Relaxed crystal structures

RbCuS (P63/mmc), relaxed in r2SCAN:
{"group": "P6_3/mmc", "cell": {"a": 3.986, "c": 10.157}, "sites": [["Rb", "2a", 0, 0, 0], ["Cu", "2d", "1/3", "2/3", 0.75], ["S", "2c", "1/3", "2/3", 0.25]]}

RbCuS (P42/m), relaxed in r2SCAN:
{"group": "P4_2/m", "cell": {"a": 8.884, "c": 3.858}, "sites": [["S", "4j", 0.2677, 0.076, 0], ["Cu", "4j", 0.0953, -0.1219, 0], ["Rb", "4j", 0.1766, 0.4305, 0]]}

Cu2HfTeS2 (C2/m), relaxed in r2SCAN:
{"group": "C2/m", "cell": {"a": 20.501, "b": 3.781, "c": 6.339, "beta": 91.48}, "sites": [["Hf", "4i", 0.3308, 0, 0.009], ["S", "4i", 0.7776, 0, 0.2209], ["S", "4i", 0.1307, 0, 0.2386], ["Te", "4i", 0.4493, 0, 0.2435], ["Cu", "4i", 0.8772, 0, 0.3894], ["Cu", "4i", 0.5796, 0, 0.3539]]}
